Relaxed structures from a DFT study of HNMe2 adsorbed on hydroxylated anatase TiO2(001), with 4.7 terminal OH per nm²

They can include metastable forms and reference structures, such as a clean host or a free molecule. Learned potentials proposed many of the starting structures, and made any amorphous part.

A slab (C2H19NO78Ti36), relaxed in r2SCAN+rVV10 with the first 63 atoms held:
136
Lattice="11.3252 0 0 0 11.3252 0 0 0 33" pbc="T T F"
H 8.209 0.358 5
H 1.219 0.565 5.51
H 5.074 3.08 5.616
O 7.602 0.597 5.709
H 11.316 2.146 5.725
O 0.296 0.587 5.818
O 3.492 0.589 5.821
H 3.692 1.567 5.768
H 7.426 2.144 5.76
O 11.254 3.138 5.788
O 4.137 3.077 5.883
O 7.269 3.125 5.881
O 0.017 5.879 6.621
O 3.733 5.895 6.627
O 7.56 5.909 6.598
O 11.28 9.149 6.622
O 3.805 9.166 6.598
O 7.571 9.197 6.658
Ti 11.31 4.165 7.205
Ti 3.755 10.856 7.22
Ti 7.536 10.867 7.233
Ti 3.772 4.221 7.28
Ti 7.527 4.213 7.252
Ti 11.322 10.812 7.269
Ti -0.001 7.499 7.414
Ti 3.772 7.538 7.405
Ti 7.549 7.511 7.417
O 9.453 11.131 7.65
O 5.666 11.151 7.643
O 1.909 3.917 7.657
O 9.411 4.004 7.693
O 5.644 4.198 7.778
O 5.663 7.532 7.775
O 9.434 7.519 7.785
O 1.884 7.566 7.78
O 1.871 10.9 7.752
O 3.765 3.738 9.233
O 7.541 3.722 9.218
O 11.323 3.737 9.187
O 7.551 11.246 9.197
O 11.315 11.25 9.237
O 3.781 11.277 9.204
O 3.774 7.502 9.328
O 7.546 7.479 9.333
O 11.324 7.494 9.337
Ti 1.874 3.714 9.639
Ti 9.431 3.734 9.633
Ti 5.655 11.305 9.639
Ti 9.438 11.298 9.65
Ti 5.659 3.75 9.663
Ti 1.887 7.501 9.727
Ti 5.658 7.518 9.728
Ti 9.437 7.51 9.728
Ti 1.89 11.271 9.658
O 1.877 1.839 10.058
O 5.665 1.846 10.059
O 9.434 1.844 10.06
O 1.883 5.615 10.093
O 5.657 5.631 10.125
O 9.435 5.617 10.103
O 1.894 9.389 10.119
O 5.66 9.404 10.093
O 9.427 9.398 10.096
O 5.635 11.279 11.59
O 9.442 11.299 11.638
O 1.875 3.728 11.675
O 5.672 3.726 11.692
O 9.416 3.73 11.682
O 1.882 7.514 11.669
O 5.665 7.515 11.7
O 9.437 7.51 11.688
O 1.88 11.296 11.656
Ti 1.874 9.414 12.045
Ti 5.654 9.407 12.032
Ti 9.444 9.416 12.034
Ti 5.636 1.82 12.063
Ti 1.858 1.855 12.12
Ti 9.443 1.86 12.108
Ti 1.886 5.609 12.088
Ti 5.673 5.584 12.118
Ti 9.445 5.597 12.12
O 3.769 9.426 12.441
O 7.546 9.437 12.427
O 11.322 9.431 12.443
O 7.531 1.821 12.498
O 3.76 1.869 12.526
O 0.002 5.616 12.533
O 3.792 5.628 12.529
O 11.305 1.866 12.56
O 7.548 5.64 12.581
O 5.647 1.283 13.924
O 1.907 6.036 13.981
O 1.881 9.36 13.999
O 5.663 9.41 13.984
O 9.43 9.363 13.978
O 1.898 1.612 14.077
O 9.371 1.625 14.081
O 5.65 5.723 14.138
O 9.46 5.833 14.083
Ti 7.548 9.367 14.343
Ti 7.507 1.321 14.424
Ti 3.768 9.39 14.359
Ti 11.319 9.409 14.384
Ti 3.775 1.357 14.48
Ti 7.569 6.02 14.548
Ti 0.028 6.096 14.501
Ti 3.78 6.067 14.481
Ti 11.306 1.427 14.584
O 3.828 7.734 15.135
O 7.538 7.713 15.131
O 11.3 7.762 15.187
O 3.732 11.008 15.174
O 7.588 10.999 15.152
O 11.294 11.014 15.197
O 4.169 2.475 15.827
O 7.034 2.486 15.792
H 0.231 3.96 15.822
H 6.06 2.474 15.942
O 11.264 2.506 15.907
H 3.869 3.43 15.907
H 7.336 4 15.885
O 3.384 4.915 15.879
O 0.305 4.98 15.87
O 7.655 4.944 16.004
H 2.43 4.901 16.081
H 10.228 3.137 16.974
H 8.859 4.107 17.059
H 8.394 1.804 17.639
N 9.53 3.572 17.647
H 10.678 5.296 17.962
C 8.84 2.477 18.365
C 10.212 4.517 18.559
H 9.571 1.95 18.974
H 8.06 2.897 18.998
H 10.974 3.977 19.118
H 9.479 4.94 19.242
